Relaxed crystal structures

LiMnF4 (C2/m), relaxed in r2SCAN:
{"group": "C2/m", "cell": {"a": 6.58, "b": 6.265, "c": 3.139, "beta": 93.72}, "sites": [["Li", "2a", 0, 0, 0], ["Mn", "2d", 0, 0.5, 0.5], ["F", "4h", 0, 0.2089, 0.5], ["F", "4i", 0.3053, 0, 0.0364]]}

CsMn2F6 (Fd-3m), relaxed in r2SCAN:
{"group": "Fd-3m", "origin": 2, "cell": {"a": 10.565}, "sites": [["Cs", "8a", 0.125, 0.125, 0.125], ["Mn", "16d", 0.5, 0.5, 0.5], ["F", "48f", 0.4331, 0.125, 0.125]]}

BeMnF4 (I41/amd), relaxed in r2SCAN:
{"group": "I4_1/amd", "origin": 2, "cell": {"a": 6.585, "c": 5.908}, "sites": [["Mn", "4a", 0, 0.75, 0.125], ["Be", "4b", 0, 0.25, 0.375], ["F", "16h", 0, 0.067, 0.2095]]}

BeMnF4 (I41/a), relaxed in r2SCAN:
{"group": "I4_1/a", "origin": 2, "cell": {"a": 4.678, "c": 10.701}, "sites": [["Be", "4a", 0, 0.25, 0.125], ["Mn", "4b", 0, 0.25, 0.625], ["F", "16f", 0.1453, -0.0005, 0.1991]]}

LiMnF3 (R32), relaxed in r2SCAN:
{"group": "R32", "cell": {"a": 5.221, "c": 14.172}, "sites": [["Mn", "6c", 0, 0, 0.1027], ["Li", "6c", 0, 0, 0.3946], ["F", "9d", 0.3093, 0, 0], ["F", "9e", 0.7053, 0, 0.5]]}

LiMnF3 (Fddd), relaxed in r2SCAN:
{"group": "Fddd", "origin": 2, "cell": {"a": 5.787, "b": 9.078, "c": 18.535}, "sites": [["Mn", "16g", 0.125, 0.125, 0.7092], ["Li", "16f", 0.125, 0.2746, 0.125], ["F", "16e", 0.8852, 0.125, 0.125], ["F", "32h", 0.6367, 0.3543, 0.0443]]}

LiMn2F6 (P42/mnm), relaxed in r2SCAN:
{"group": "P4_2/mnm", "cell": {"a": 4.645, "c": 9.487}, "sites": [["Li", "2a", 0, 0, 0], ["Mn", "4e", 0, 0, 0.3348], ["F", "4f", 0.301, 0.301, 0], ["F", "8j", 0.2962, 0.2962, 0.3284]]}

BeMnF4 (Cmcm), relaxed in r2SCAN:
{"group": "Cmcm", "cell": {"a": 5.355, "b": 7.841, "c": 6.77}, "sites": [["Mn", "4a", 0, 0, 0], ["Be", "4c", 0, 0.3597, 0.25], ["F", "8f", 0, 0.2543, 0.0605], ["F", "8g", 0.2436, 0.4731, 0.25]]}
